Relaxed crystal structures

Cs2CuTaS4 (C2), relaxed in r2SCAN+rVV10:
{"group": "C2", "cell": {"a": 7.544, "b": 12.231, "c": 5.589, "beta": 111.57}, "sites": [["Cs", "2a", 0, 0.36, 0], ["Cs", "2b", 0, 0.6534, 0.5], ["Ta", "2a", 0, 0.0026, 0], ["Cu", "2b", 0, 0.0056, 0.5], ["S", "4c", 0.1861, 0.1092, 0.8516], ["S", "4c", 0.1881, 0.8999, 0.3404]]}

Cs2CuTaS4 (Fddd), relaxed in r2SCAN+rVV10:
{"group": "Fddd", "origin": 2, "cell": {"a": 5.59, "b": 14.013, "c": 24.587}, "sites": [["Cs", "16g", 0.125, 0.125, 0.4473], ["Cu", "8a", 0.125, 0.125, 0.125], ["Ta", "8b", 0.125, 0.125, 0.625], ["S", "32h", 0.1185, 0.2821, 0.9275]]}

Rb2CuTaS4 (C2), relaxed in r2SCAN+rVV10:
{"group": "C2", "cell": {"a": 7.273, "b": 11.754, "c": 5.545, "beta": 112.56}, "sites": [["Rb", "2a", 0, 0.361, 0], ["Rb", "2b", 0, 0.6508, 0.5], ["Ta", "2a", 0, 0.0015, 0], ["Cu", "2b", 0, 0.0072, 0.5], ["S", "4c", 0.1964, 0.113, 0.8601], ["S", "4c", 0.1966, 0.8951, 0.3488]]}

Rb2CuTaS4 (F222), relaxed in r2SCAN+rVV10:
{"group": "F222", "cell": {"a": 5.544, "b": 13.415, "c": 23.575}, "sites": [["Rb", "8g", 0, 0, 0.3217], ["Rb", "8h", 0.25, 0.25, 0.4265], ["Cu", "4a", 0, 0, 0], ["Ta", "4b", 0, 0, 0.5], ["Cu", "4c", 0.25, 0.25, 0.25], ["Ta", "4d", 0.25, 0.25, 0.75], ["S", "16k", 0.0047, 0.1515, 0.8042], ["S", "16k", 0.7567, 0.598, 0.9454]]}

Rb2AuTaS4 (C2), relaxed in r2SCAN+rVV10:
{"group": "C2", "cell": {"a": 7.368, "b": 11.629, "c": 5.796, "beta": 113.7}, "sites": [["Rb", "2a", 0, 0.361, 0], ["Rb", "2b", 0, 0.6453, 0.5], ["Ta", "2a", 0, -0.0051, 0], ["Au", "2b", 0, 0.0087, 0.5], ["S", "4c", 0.2055, 0.1122, 0.8938], ["S", "4c", 0.2019, 0.8836, 0.331]]}

Cs2AuTaS4 (C2), relaxed in r2SCAN+rVV10:
{"group": "C2", "cell": {"a": 7.616, "b": 12.24, "c": 5.784, "beta": 110.84}, "sites": [["Cs", "2a", 0, 0.362, 0], ["Cs", "2b", 0, 0.6578, 0.5], ["Ta", "2a", 0, 1.0018, 0], ["Au", "2b", 0, 0.0935, 0.5], ["S", "4c", 0.2112, 0.1136, 0.9005], ["S", "4c", 0.1816, 0.8995, 0.3182]]}

K2CuTaS4 (Fddd), relaxed in r2SCAN+rVV10:
{"group": "Fddd", "origin": 2, "cell": {"a": 5.526, "b": 12.981, "c": 22.886}, "sites": [["K", "16g", 0.125, 0.125, 0.446], ["Cu", "8a", 0.125, 0.125, 0.125], ["Ta", "8b", 0.125, 0.125, 0.625], ["S", "32h", 0.1177, 0.2734, 0.9313]]}

Rb2CuTaS4 (C2), relaxed in r2SCAN+rVV10:
{"group": "C2", "cell": {"a": 7.251, "b": 35.398, "c": 5.552, "beta": 112.46}, "sites": [["Rb", "2b", 0, 0.5479, 0.5], ["Rb", "2a", 0, 0.4513, 0], ["Rb", "2a", 0, 0.1192, 0], ["Rb", "2b", 0, 0.2149, 0.5], ["Rb", "2b", 0, 0.7859, 0.5], ["Rb", "2a", 0, 0.8814, 0], ["Cu", "2b", 0, 0.0002, 0.5], ["Cu", "2a", 0, 0.667, 0], ["Cu", "2a", 0, 0.3325, 0], ["Ta", "2a", 0, 0.0002, 0], ["Ta", "2b", 0, 0.6671, 0.5], ["Ta", "2b", 0, 0.3344, 0.5], ["S", "4c", 0.196, 0.0366, 0.8545], ["S", "4c", 0.1957, 0.9637, 0.3409], ["S", "4c", 0.1957, 0.7035, 0.8411], ["S", "4c", 0.1957, 0.6306, 0.3545], ["S", "4c", 0.1963, 0.3698, 0.3481], ["S", "4c", 0.1967, 0.2973, 0.8369]]}

Fr2CuTaS4 (C2), relaxed in r2SCAN+rVV10:
{"group": "C2", "cell": {"a": 7.673, "b": 12.446, "c": 5.604, "beta": 111.27}, "sites": [["Fr", "2a", 0, 0.36, 0], ["Fr", "2b", 0, 0.6548, 0.5], ["Ta", "2a", 0, 0.0031, 0], ["Cu", "2b", 0, 0.0055, 0.5], ["S", "4c", 0.1819, 0.1076, 0.8489], ["S", "4c", 0.1843, 0.9019, 0.3377]]}

K2CuTaS4 (C2), relaxed in r2SCAN+rVV10:
{"group": "C2", "cell": {"a": 7.043, "b": 34.258, "c": 5.521, "beta": 112.64}, "sites": [["K", "2b", 0, 0.5474, 0.5], ["K", "2a", 0, 0.4519, 0], ["K", "2a", 0, 0.1197, 0], ["K", "2b", 0, 0.2144, 0.5], ["K", "2b", 0, 0.7864, 0.5], ["K", "2a", 0, 0.8807, 0], ["Cu", "2b", 0, 0.0002, 0.5], ["Cu", "2a", 0, 0.6671, 0], ["Cu", "2a", 0, 0.3314, 0], ["Ta", "2a", 0, 0.0001, 0], ["Ta", "2b", 0, 0.6672, 0.5], ["Ta", "2b", 0, 0.3345, 0.5], ["S", "4c", 0.2036, 0.0376, 0.8577], ["S", "4c", 0.2028, 0.9625, 0.3427], ["S", "4c", 0.203, 0.7048, 0.8429], ["S", "4c", 0.2033, 0.6296, 0.3576], ["S", "4c", 0.2023, 0.3707, 0.3457], ["S", "4c", 0.205, 0.296, 0.8363]]}
